Relaxed structures: PbSn0.75Ti0.25O3/CaSnO3 on PbSn0.75Ti0.25O3(001)

Each layer is strained to the substrate's lattice, and an alloy is one ordered cell. In a superlattice, the layers' middles were held while the interfaces relaxed.

Bulk CaSnO3, strained in its (001) plane, started from a⁻a⁻c⁺ tilts (CaSnO3), relaxed in r2SCAN:
{"group": "Pnma", "cell": {"a": 5.71, "b": 7.794, "c": 5.71}, "sites": [["Ca", "4c", 0.0478, 0.75, 0.4892], ["O", "4c", 0.0396, 0.25, 0.1043], ["O", "8d", 0.2039, 0.0532, 0.7023], ["Sn", "4a", 0, 0, 0]]}

Bulk CaSnO3, strained in its (001) plane, started from a⁻a⁻c⁻ tilts (CaSnO3), relaxed in r2SCAN:
{"group": "C2/c", "cell": {"a": 9.694, "b": 5.71, "c": 5.71, "beta": 126.08}, "sites": [["Ca", "4e", 0, 0.2716, 0.25], ["O", "4e", 0, 0.1395, 0.75], ["O", "8f", 0.1894, 0.4997, 0.6891], ["Sn", "4c", 0.25, 0.25, 0]]}

A superlattice of the two layers (11 Ca, 72 O, 13 Pb, 21 Sn and 3 Ti atoms), relaxed in r2SCAN:
120
Lattice="5.71 0 0 0 5.71 0 0.063 -0.1306 47.7401" pbc="T T T"
Sn 2.852 2.834 -0.002
Sn 0.003 5.7 0.017
O 4.061 1.225 0.392
O 4.498 4.077 0.368
Ca 5.667 2.594 1.936
Ca 2.901 5.442 1.939
O 0.571 0.215 1.964
O 2.29 3.073 1.957
O 4.002 1.157 3.486
O 4.561 4.016 3.479
Sn 5.702 0.003 3.907
Sn 2.861 2.857 3.902
O 1.153 1.694 4.313
O 1.7 4.547 4.313
Ca 2.79 0.276 5.844
O 3.455 2.63 5.849
Ca 0.065 3.13 5.845
O 5.109 5.483 5.851
O 1.155 1.691 7.38
O 1.7 4.546 7.38
Sn 5.71 0 7.794
Sn 2.855 2.855 7.794
O 4.01 1.164 8.209
O 4.555 4.019 8.209
O 0.596 0.226 9.743
Ca 5.648 2.582 9.743
O 2.259 3.081 9.743
Ca 2.917 5.437 9.743
O 4.01 1.164 11.277
O 4.555 4.019 11.277
Sn 5.71 0 11.691
Sn 2.855 2.855 11.691
O 1.155 1.691 12.106
O 1.7 4.546 12.106
Ca 2.793 0.273 13.64
O 3.451 2.629 13.64
Ca 0.062 3.128 13.64
O 5.114 5.484 13.64
O 1.155 1.687 15.163
O 1.703 4.546 15.181
Sn 5.709 0.002 15.583
Sn 2.855 2.846 15.584
O 4.007 1.155 15.997
O 4.555 4.016 16.005
O 0.592 0.229 17.528
O 2.263 3.057 17.527
Ca 2.912 5.414 17.516
Ca 5.648 2.597 17.553
O 4.017 1.178 19.059
O 4.501 4.05 19.076
Sn 5.698 -0.001 19.466
Sn 2.835 2.821 19.483
O 1.633 4.487 19.818
O 1.099 1.721 19.867
Pb 2.805 0.087 21.473
O 3.39 2.81 21.464
Ca 0.044 3.094 21.498
O 5.292 5.495 21.463
O 1.192 1.643 23.125
O 1.569 4.404 23.141
Sn 5.704 0.007 23.46
Sn 2.851 2.846 23.465
O 4.5 4.043 23.735
O 4.084 1.214 23.777
O 2.625 2.726 25.546
Pb 5.607 2.878 25.522
O 0.344 5.629 25.479
Pb 2.894 0.104 25.61
O 4.328 4.126 27.301
O 4.24 1.337 27.368
Sn 5.738 -0.04 27.497
Ti 2.796 2.862 27.493
O 1.491 1.395 27.708
O 1.495 4.192 27.653
Pb 2.893 0.123 29.513
O 3.123 2.798 29.486
Pb 5.615 2.904 29.454
O 5.477 5.473 29.524
O 1.191 1.637 31.317
O 1.738 4.518 31.546
Sn 5.734 -0.05 31.552
O 4.02 1.091 31.558
Sn 2.879 2.805 31.552
O 4.568 3.973 31.787
Pb 2.852 -0.016 33.593
O 0.257 0.152 33.578
O 2.705 2.613 33.621
Pb 0.065 2.764 33.668
O 4.236 4.224 35.378
Sn 5.744 -0.07 35.599
O 4.351 1.457 35.59
Ti 2.889 2.785 35.599
O 1.427 4.112 35.608
O 1.542 1.346 35.82
Pb 5.713 2.806 37.53
O 3.073 2.957 37.577
O 5.521 5.417 37.62
Pb 2.926 5.585 37.605
O 1.185 1.62 39.454
Sn 5.751 -0.093 39.65
Sn 2.9 2.749 39.64
O 1.744 4.474 39.573
O 4.051 1.069 39.659
O 4.556 3.961 39.894
O 0.298 0.076 41.679
Pb 0.155 2.649 41.725
O 2.647 2.813 41.711
Pb 2.89 5.39 41.694
O 4.276 1.385 43.539
O 4.281 4.179 43.501
Sn 5.745 -0.107 43.705
Ti 2.967 2.696 43.706
O 1.542 4.242 43.84
O 1.437 1.458 43.883
Pb 2.88 5.441 45.612
O 5.445 -0.004 45.728
Pb 0.147 2.667 45.653
O 3.148 2.84 45.663
O 1.203 1.596 47.479
O 1.756 4.434 47.466
